Relaxed point defects in Ga8SbAs7 (F-43m)

Each is one defect in a periodic cell, named by the atoms that it adds and removes. Nearby atoms may have rearranged, and its site needn't be the most stable one. Unless it was free, the lattice is the bulk crystal's, which may come from another functional.

One interstitial Cl atom (As28ClGa32Sb4, charge -1), relaxed in r2SCAN:
65
Lattice="0 11.456 0 -11.456 0 0 0 0 11.456" pbc="T T T"
Sb -0.004 0.003 0.002
Sb -5.722 5.72 0.004
Ga -4.307 1.415 1.405
Ga -1.425 4.298 1.424
Ga -10.025 7.154 1.424
Ga -7.162 10.018 1.42
Ga -9.914 1.466 1.472
Ga -7.263 4.253 1.47
Ga -4.256 7.265 1.473
Ga -1.47 9.917 1.469
As -11.307 2.86 2.863
As -5.855 2.866 2.858
Cl -2.851 2.865 2.852
As -8.59 5.754 2.864
As -2.864 5.871 2.863
As -11.426 8.59 2.864
As -5.756 8.592 2.863
As -2.859 11.319 2.859
As -8.586 11.424 2.865
Ga -7.25 1.474 4.249
Ga -1.406 1.416 4.306
Ga -9.915 4.251 4.256
Ga -4.308 4.321 4.309
Ga -7.16 7.162 4.303
Ga -1.473 7.265 4.256
Ga -4.252 9.925 4.25
Ga -10.019 10.021 4.304
Sb -5.722 0.002 5.722
As -5.749 5.75 5.748
Sb -0.004 5.72 5.722
As -8.593 8.587 5.73
As -11.431 11.431 5.75
As -8.584 2.86 5.754
As -2.865 8.592 5.754
As -2.858 2.864 5.857
Ga -10.017 1.421 7.158
Ga -7.161 4.304 7.16
Ga -9.975 7.205 7.208
Ga -4.304 7.162 7.159
Ga -7.206 9.973 7.205
Ga -1.421 10.017 7.16
Ga -4.25 1.474 7.251
Ga -1.471 4.253 7.263
As -11.425 2.859 8.589
As -5.756 2.859 8.585
As -8.596 5.723 8.594
As -2.865 5.755 8.589
As -11.454 8.585 8.594
As -5.731 8.587 8.591
As -8.592 11.448 8.59
As -2.864 11.424 8.585
Ga -1.474 1.468 9.913
Ga -4.258 4.252 9.913
Ga -7.16 1.42 10.016
Ga -10.027 4.3 10.026
Ga -7.209 7.203 9.974
Ga -1.425 7.155 10.024
Ga -9.975 9.972 9.975
Ga -4.304 10.02 10.016
As -2.865 2.86 11.307
As -8.59 2.859 11.425
As -11.445 5.737 11.444
As -2.865 8.59 11.425
As -5.75 11.43 11.429
As -8.594 8.585 11.453

One interstitial Cl atom (As28ClGa32Sb4, charge +1), loosely relaxed in r2SCAN:
65
Lattice="0 11.456 0 -11.456 0 0 0 0 11.456" pbc="T T T"
As -8.6 2.846 0.029
As -2.875 8.602 0.005
As -5.741 11.43 0.001
Sb -0.016 0.077 0.058
Ga -1.911 4.73 0.965
Ga -4.318 1.426 1.421
Ga -10.046 7.18 1.42
Ga -7.128 9.943 1.4
Ga -7.203 4.24 1.462
Ga -4.302 7.26 1.474
Ga -1.49 9.984 1.485
Ga -9.765 1.328 1.556
Cl -1.152 2.778 1.9
As -8.564 5.762 2.821
As -2.857 0.002 2.889
As -5.748 2.845 2.852
As -2.956 5.793 2.865
As -5.733 8.592 2.874
As -0.005 8.599 2.853
As -8.471 11.296 2.911
As -10.942 2.435 3.431
Ga -7.184 1.441 4.245
Ga -1.494 7.241 4.213
Ga -4.251 9.977 4.239
Ga -4.313 4.248 4.282
Ga -9.887 4.411 4.311
Ga -7.14 7.147 4.301
Ga -10.013 9.962 4.331
Ga -1.418 1.219 4.534
As -8.632 2.797 5.703
As -2.857 2.832 5.734
As -5.737 5.687 5.714
Sb -0.05 5.762 5.737
As -2.894 8.576 5.713
Sb -5.727 11.432 5.748
As -8.586 8.54 5.753
As -11.431 11.281 5.874
Ga -7.209 4.269 7.11
Ga -4.329 7.15 7.13
Ga -10.04 1.375 7.2
Ga -4.242 1.453 7.217
Ga -1.497 4.232 7.205
Ga -9.997 7.207 7.241
Ga -1.477 9.934 7.218
Ga -7.222 9.951 7.217
As -5.822 2.818 8.509
As -0.022 2.85 8.581
As -8.627 5.683 8.582
As -2.883 5.741 8.552
As -5.744 8.573 8.59
As -0.007 8.591 8.624
As -8.594 11.428 8.616
As -2.864 11.436 8.611
Ga -4.444 4.322 9.779
Ga -7.274 7.213 9.938
Ga -7.175 1.409 10.042
Ga -1.521 1.522 9.971
Ga -10.055 4.253 10.027
Ga -1.455 7.197 9.987
Ga -10.029 10.018 10.005
Ga -4.317 10.019 10.025
As -3.121 2.91 11.232
Sb -5.776 5.765 11.429
As -0.005 5.783 11.384
As -8.631 8.597 11.426

One interstitial Cl atom (As28ClGa32Sb4, atomic moments summing to 0.6 μB), relaxed in r2SCAN:
65
Lattice="0 11.456 0 -11.456 0 0 0 0 11.456" pbc="T T T"
As -2.851 2.849 0.017
As -8.606 8.603 0.016
Ga -4.3 1.375 1.415
Ga -7.264 4.19 1.444
Ga -1.36 4.295 1.415
Ga -10.079 7.155 1.416
Ga -7.16 10.094 1.415
Ga -9.982 1.473 1.493
Ga -4.195 7.259 1.492
Ga -1.476 9.979 1.484
As -5.731 2.741 2.842
As -8.712 5.724 2.842
As -2.839 0.003 2.858
As -0.001 2.838 2.868
Cl -5.714 5.74 2.878
As -2.719 5.722 2.854
As -11.451 8.616 2.858
As -5.733 8.735 2.853
As -8.617 11.454 2.868
Ga -7.222 1.459 4.246
Ga -9.996 4.233 4.247
Ga -1.421 1.422 4.304
Ga -4.265 4.276 4.3
Ga -7.18 7.19 4.3
Ga -1.427 7.237 4.256
Ga -10.033 10.035 4.305
Ga -4.218 10.027 4.256
Sb -5.735 0.003 5.746
As -8.586 2.869 5.727
Sb -11.452 5.72 5.747
As -2.87 8.585 5.725
As -0.002 11.454 5.723
As -2.845 2.834 5.751
As -5.724 5.731 5.834
As -8.621 8.61 5.751
Ga -10.026 1.429 7.145
Ga -1.428 10.027 7.146
Ga -4.236 1.486 7.228
Ga -1.479 4.234 7.214
Ga -7.153 4.302 7.193
Ga -9.969 7.219 7.229
Ga -4.294 7.161 7.201
Ga -7.221 9.977 7.214
As -5.732 2.855 8.606
As -0.005 2.855 8.581
As -8.601 5.723 8.606
As -2.845 5.727 8.594
As -5.728 8.61 8.594
As -0.003 8.594 8.589
As -8.6 11.45 8.581
As -2.861 11.453 8.588
Ga -7.17 1.416 10.009
Ga -1.48 1.486 9.972
Ga -4.195 4.22 9.958
Ga -10.04 4.285 10.009
Ga -1.418 7.16 10.017
Ga -7.235 7.259 9.957
Ga -9.969 9.975 9.972
Ga -4.295 10.038 10.017
As -5.73 0.004 11.414
As -8.641 2.814 11.412
As -11.451 5.725 11.414
Sb -5.746 5.709 11.359
As -2.841 8.615 11.423
Sb -0.004 11.451 11.452
